Relaxed structures: R-3m KNdTe2(10-14) on Pm-3m BaSnO3(100)

2 cells of KNdTe2(10-14) on 5 of BaSnO3(100), with [20-2-1] along [012]; the film is strained by +0.3% and −4.9% in the plane and +1.2% along its normal. The learned potential PET-MAD placed the film on the substrate, for up to three pairs of terminations. DFT then relaxed up to 6 Å on each side of the interface, with the rest of the substrate held and the rest of the film rigid, and the same atoms of each slab alone.

The interface (25 Ba, 14 K, 14 Nd, 75 O, 25 Sn and 28 Te atoms), relaxed in r2SCAN+rVV10:
181
Lattice="4.1233 8.2465 0 -8.2465 4.1233 0 0 0 56" pbc="T T F"
O -2.065 2.06 6.933
O -6.188 6.183 6.933
O -2.065 6.183 6.933
O 2.059 6.183 6.933
O -2.065 10.307 6.933
Ba -8.245 4.122 7.057
Ba -4.122 4.122 7.057
Ba 0.001 4.122 7.057
Ba -4.122 8.245 7.057
Ba 0.001 8.245 7.057
Sn -2.063 2.059 8.972
O 0 2.06 8.993
O -6.184 4.122 8.993
O -2.061 4.122 8.993
Sn -6.186 6.183 8.972
O -4.123 6.183 8.993
Sn -2.063 6.183 8.972
O 0 6.183 8.993
Sn 2.061 6.183 8.972
O -6.184 8.245 8.993
O -2.061 8.245 8.993
O 2.062 8.245 8.993
O -4.123 10.307 8.993
Sn -2.063 10.306 8.972
O 0 10.307 8.993
O -2.063 2.062 11.043
O -6.186 6.185 11.043
O -2.063 6.185 11.043
O 2.061 6.185 11.043
O -2.063 10.309 11.043
Ba -4.126 4.12 11.072
Ba -0.003 4.12 11.072
Ba -4.126 8.244 11.072
Ba -0.002 8.244 11.072
Ba 4.121 8.244 11.072
O -4.123 2.062 13.106
Sn -2.062 2.062 13.106
O 0 2.062 13.106
O -6.185 4.123 13.106
O -2.062 4.123 13.106
O 2.062 4.123 13.106
Sn -6.185 6.185 13.106
O -4.123 6.185 13.106
Sn -2.062 6.185 13.106
O 0 6.185 13.106
Sn 2.062 6.185 13.106
O -2.062 8.247 13.106
O 2.062 8.246 13.106
O -4.123 10.308 13.106
Sn -2.062 10.308 13.106
Ba 0 0 15.167
O -2.062 2.062 15.167
Ba -4.123 4.123 15.167
Ba 0 4.123 15.167
O -6.185 6.185 15.167
O -2.062 6.185 15.167
O 2.062 6.185 15.167
Ba -4.123 8.246 15.167
Ba 0 8.246 15.167
O -2.062 10.308 15.167
O -4.123 2.062 17.229
Sn -2.062 2.062 17.229
O 0 2.062 17.229
O -6.185 4.123 17.229
O -2.062 4.123 17.229
O 2.062 4.123 17.229
Sn -6.185 6.185 17.229
O -4.123 6.185 17.229
Sn -2.062 6.185 17.229
O 0 6.185 17.229
Sn 2.062 6.185 17.229
O -2.062 8.247 17.229
O 2.062 8.246 17.229
O -4.123 10.308 17.229
Sn -2.062 10.308 17.229
Ba 0 0 19.291
O -2.062 2.062 19.291
Ba -4.123 4.123 19.291
Ba 0 4.123 19.291
O -6.185 6.185 19.291
O -2.062 6.185 19.291
O 2.062 6.185 19.291
Ba -4.123 8.246 19.291
Ba 0 8.246 19.291
O -2.062 10.308 19.291
Sn -2.059 2.062 21.308
O 0.012 2.065 21.327
O -2.066 4.133 21.316
O -0.009 10.297 21.344
O -6.183 4.121 21.362
O 2.06 4.13 21.354
Sn -6.189 6.188 21.354
O -4.127 6.186 21.367
Sn -2.065 6.176 21.353
O -0.004 6.186 21.355
Sn 2.056 6.189 21.363
O -2.071 8.239 21.358
O 2.06 8.236 21.351
O -4.127 10.308 21.378
Sn -2.061 10.303 21.365
O -2.032 2.112 23.284
Ba -4.166 4.131 23.415
Ba 0.017 4.132 23.406
O -6.186 6.191 23.437
Ba -0.036 8.238 23.405
Ba -4.126 8.253 23.399
Ba -4.083 12.341 23.423
O -2.02 6.173 23.451
O 1.997 6.151 23.471
O -2.067 10.303 23.458
O -4.066 2.05 25.218
O 2.056 8.296 25.176
Sn -2.065 2.06 25.258
O -0.056 2.085 25.285
O -2.081 4.082 25.286
Sn -2.125 6.073 25.506
Sn -6.304 6.19 25.502
Sn 2.107 6.302 25.535
O -2.272 8.11 25.513
O -6.024 8.325 25.533
O -4.021 10.109 25.52
O -6.207 4.139 25.589
O -4.245 6.346 25.573
Sn -1.945 10.305 25.564
O -0.03 6.193 25.931
Nd -4.155 8.245 27.141
Nd -0.063 6.251 28.3
Te 2.883 6.986 28.277
Te -1.307 9.352 28.297
Te -3.018 5.419 28.441
Te 1.13 3.201 28.45
K -6.281 4.196 28.48
K -2.136 2.098 28.681
Te 0.081 6.356 31.513
Te -4.049 8.417 31.543
Nd 1.26 3.414 31.715
Nd -2.949 5.558 31.754
K 3.242 7.503 31.796
K -0.912 9.589 31.803
Te -1.832 2.549 31.941
Te -5.948 4.573 31.908
Te 1.228 3.506 34.917
Te -2.895 5.567 34.917
Nd -1.784 2.604 35.088
Nd -5.907 4.665 35.088
K 0.28 6.728 35.087
K -3.843 8.79 35.087
Te 3.455 7.889 35.261
Te -0.668 9.951 35.261
Te -1.76 2.684 38.286
Te -5.883 4.746 38.286
K 1.415 3.845 38.457
K -2.708 5.906 38.457
Nd 3.475 7.967 38.458
Nd -0.648 10.028 38.458
Te 0.467 7.068 38.631
Te -3.656 9.13 38.631
Te 3.499 8.047 41.656
Te -0.624 10.109 41.656
K -1.573 3.023 41.826
K -5.696 5.085 41.826
Nd 0.487 7.145 41.828
Nd -3.636 9.207 41.828
Te 1.603 4.184 42
Te -2.521 6.246 42
Te 0.511 7.166 45.091
Te -3.612 9.228 45.091
Te -1.446 3.257 45.299
Nd 1.602 4.202 45.255
Te -5.569 5.319 45.299
Nd -2.521 6.263 45.255
K 3.65 8.299 45.266
K -0.474 10.361 45.266
Nd -1.487 3.175 48.435
Nd -5.61 5.236 48.435
Te 1.57 4.132 48.493
Te -2.553 6.193 48.493
K 0.622 7.396 48.663
K -3.502 9.457 48.663
Te -0.337 0.323 48.903
Te -4.46 2.385 48.903

The strained slab of R-3m KNdTe2(10-14) alone (14 K, 14 Nd and 28 Te atoms), relaxed in r2SCAN+rVV10:
56
Lattice="4.1233 8.2465 0 -8.2465 4.1233 0 0 0 34.56" pbc="T T F"
Te 2.994 7.131 6.939
Te -1.129 9.192 6.936
K -2.066 2.165 7.045
K -6.189 4.226 7.053
Te 1.121 3.386 7.348
Te -3.002 5.447 7.349
Nd 0.036 6.369 7.449
Nd -4.087 8.431 7.449
Nd 1.079 3.3 10.534
Nd -3.044 5.362 10.534
Te -0.002 6.293 10.504
K 3.167 7.475 10.502
Te -4.125 8.354 10.504
K -0.955 9.538 10.496
Te -1.93 2.434 10.694
Te -6.054 4.496 10.694
Te 1.1 3.361 13.734
Te -3.023 5.422 13.734
Nd -1.912 2.459 13.906
Nd -6.035 4.52 13.906
K 0.152 6.583 13.905
K -3.971 8.644 13.905
Te 3.327 7.744 14.079
Te -0.796 9.806 14.079
Te -1.888 2.539 17.104
Te -6.011 4.601 17.104
K 1.287 3.7 17.275
K -2.836 5.761 17.275
Nd 3.347 7.822 17.276
Nd -0.777 9.883 17.276
Te 0.339 6.923 17.448
Te -3.784 8.984 17.448
Te 3.371 7.902 20.474
Te -0.752 9.964 20.474
K -1.701 2.878 20.644
K -5.824 4.939 20.644
Nd 0.359 7 20.645
Nd -3.764 9.062 20.645
Te 1.474 4.039 20.818
Te -2.649 6.101 20.818
Te 0.383 7.021 23.909
Te -3.74 9.082 23.909
Te -1.574 3.112 24.117
Nd 1.474 4.057 24.073
Te -5.697 5.174 24.117
Nd -2.65 6.118 24.073
K 3.522 8.154 24.083
K -0.602 10.215 24.083
Nd -1.615 3.03 27.253
Te 1.442 3.987 27.311
Nd -5.738 5.091 27.253
Te -2.681 6.048 27.311
K 0.493 7.251 27.481
K -3.63 9.312 27.481
Te 3.658 8.425 27.72
Te -0.465 10.486 27.72

The interface (25 Ba, 14 K, 14 Nd, 75 O, 25 Sn and 28 Te atoms), relaxed in r2SCAN+rVV10:
181
Lattice="4.1233 8.2465 0 -8.2465 4.1233 0 0 0 56" pbc="T T F"
O -0.001 2.059 6.844
O -6.182 4.122 6.844
O -2.059 4.122 6.844
O -4.124 6.182 6.844
O -0.001 6.182 6.844
O -6.182 8.245 6.844
O -2.059 8.245 6.844
O 2.064 8.245 6.844
O -4.124 10.306 6.844
O -0.001 10.306 6.844
Sn -2.063 2.06 6.863
Sn -6.187 6.184 6.863
Sn -2.063 6.184 6.863
Sn 2.06 6.184 6.863
Sn -2.063 10.307 6.863
Ba -4.125 4.12 8.835
Ba -0.002 4.12 8.835
Ba -4.125 8.243 8.835
Ba -0.002 8.243 8.835
Ba 4.122 8.243 8.835
O -2.062 2.061 8.889
O -6.185 6.184 8.889
O -2.062 6.184 8.889
O 2.062 6.184 8.889
O -2.062 10.307 8.889
O -4.123 2.061 10.945
O 0.001 2.061 10.945
O -6.183 4.122 10.946
O -2.059 4.122 10.946
O -4.123 6.184 10.945
O 0.001 6.184 10.945
O -6.183 8.245 10.946
O -2.059 8.245 10.946
O 2.064 8.245 10.946
O -4.122 10.308 10.945
Sn -2.061 2.06 10.951
Sn -6.184 6.183 10.951
Sn -2.061 6.183 10.951
Sn 2.062 6.183 10.951
Sn -2.061 10.306 10.951
Ba 0 0 13.006
O -2.062 2.062 13.006
Ba -4.123 4.123 13.006
Ba 0 4.123 13.006
O -6.185 6.185 13.006
O -2.062 6.185 13.006
O 2.062 6.185 13.006
Ba -4.123 8.246 13.006
Ba 0 8.246 13.006
O -2.062 10.308 13.006
O -4.123 2.062 15.067
Sn -2.062 2.062 15.067
O 0 2.062 15.067
O -6.185 4.123 15.067
O -2.062 4.123 15.067
O 2.062 4.123 15.067
Sn -6.185 6.185 15.067
O -4.123 6.185 15.067
Sn -2.062 6.185 15.067
O 0 6.185 15.067
Sn 2.062 6.185 15.067
O -2.062 8.247 15.067
O 2.062 8.246 15.067
O -4.123 10.308 15.067
Sn -2.062 10.308 15.067
Ba 0 0 17.129
O -2.062 2.062 17.129
Ba -4.123 4.123 17.129
Ba 0 4.123 17.129
O -6.185 6.185 17.129
O -2.062 6.185 17.129
O 2.062 6.185 17.129
Ba -4.123 8.246 17.129
Ba 0 8.246 17.129
O -2.062 10.308 17.129
O -4.123 2.062 19.191
Sn -2.062 2.062 19.191
O 0 2.062 19.191
O -6.185 4.123 19.191
O -2.062 4.123 19.191
O 2.062 4.123 19.191
Sn -6.185 6.185 19.191
O -4.123 6.185 19.191
Sn -2.062 6.185 19.191
O 0 6.185 19.191
Sn 2.062 6.185 19.191
O -2.062 8.247 19.191
O 2.062 8.246 19.191
O -4.123 10.308 19.191
Sn -2.062 10.308 19.191
Ba -4.12 4.104 21.229
Ba -0.023 4.107 21.238
O -6.246 6.146 21.232
O -2.053 6.181 21.243
O 2.112 6.218 21.234
Ba 4.119 8.246 21.228
Ba -4.104 8.261 21.235
Ba -0.001 8.259 21.231
O -2.092 2.073 21.278
O -2.034 10.298 21.274
O -4.098 6.184 23.145
O 2.054 4.124 23.168
O -0.027 6.181 23.18
O -6.194 4.114 23.287
Sn -6.168 6.196 23.266
Sn -2.064 6.18 23.302
Sn 2.041 6.169 23.276
O 2.055 8.243 23.27
Sn -2.081 2.021 23.401
O -0.026 2.055 23.384
O -2.048 4.056 23.406
O -2.073 8.306 23.398
O -4.1 10.296 23.375
Sn -2.05 10.337 23.39
O -0.007 10.304 23.459
Ba -4.082 4.298 25.242
O -6.022 6.289 25.237
Ba 4.114 8.232 25.206
Ba 0.085 4.076 25.301
O 1.932 6.1 25.261
O -2.077 6.195 25.299
Ba -0.063 8.063 25.257
Ba -4.202 8.274 25.301
O -2.072 1.75 25.645
O -2.081 10.574 25.685
Nd -2.045 1.32 28.011
Nd -2.087 11.035 28.032
Te -7.281 5.932 28.233
Te 3.113 6.335 28.431
Te -3.268 4.033 28.52
Te -0.901 8.246 28.602
K -4.2 7.157 28.842
K -0.012 5.052 28.86
Te -2.008 1.111 31.466
Te -6.138 3.128 31.451
K -7.099 6.347 31.833
Nd -0.864 8.512 31.836
Nd -4.999 10.591 31.768
K -2.994 4.307 31.948
Te 0.216 5.518 32.064
Te -3.918 7.598 32.057
Te -0.839 8.604 35.012
Te -4.962 10.665 35.012
K -1.787 1.518 35.182
K -5.91 3.579 35.182
Nd 0.273 5.64 35.183
Nd -3.851 7.702 35.183
Te -2.735 4.741 35.356
Te -6.858 6.803 35.356
Te 0.297 5.721 38.382
Te -3.827 7.782 38.382
Nd -2.715 4.819 38.553
Nd -6.838 6.88 38.553
K -0.651 8.943 38.552
K -4.775 11.004 38.552
Te -1.6 1.858 38.726
Te -5.723 3.919 38.726
Te -2.691 4.899 41.751
Te -6.814 6.961 41.751
Nd -1.58 1.935 41.923
Nd -5.703 3.997 41.923
K 0.484 6.059 41.922
K -3.639 8.121 41.922
Te -0.464 9.283 42.096
Te -4.588 11.344 42.096
Te -1.556 1.956 45.187
Te -5.679 4.018 45.187
K -2.541 5.15 45.361
Te 0.611 6.294 45.395
K -6.664 7.212 45.361
Te -3.513 8.355 45.395
Nd -0.465 9.3 45.35
Nd -4.588 11.361 45.35
Nd 0.57 6.211 48.531
Nd -3.554 8.273 48.531
Te -0.497 9.23 48.588
Te -4.62 11.292 48.588
K -1.445 2.186 48.759
K -5.569 4.247 48.759
Te -2.404 5.421 48.998
Te -6.527 7.483 48.998
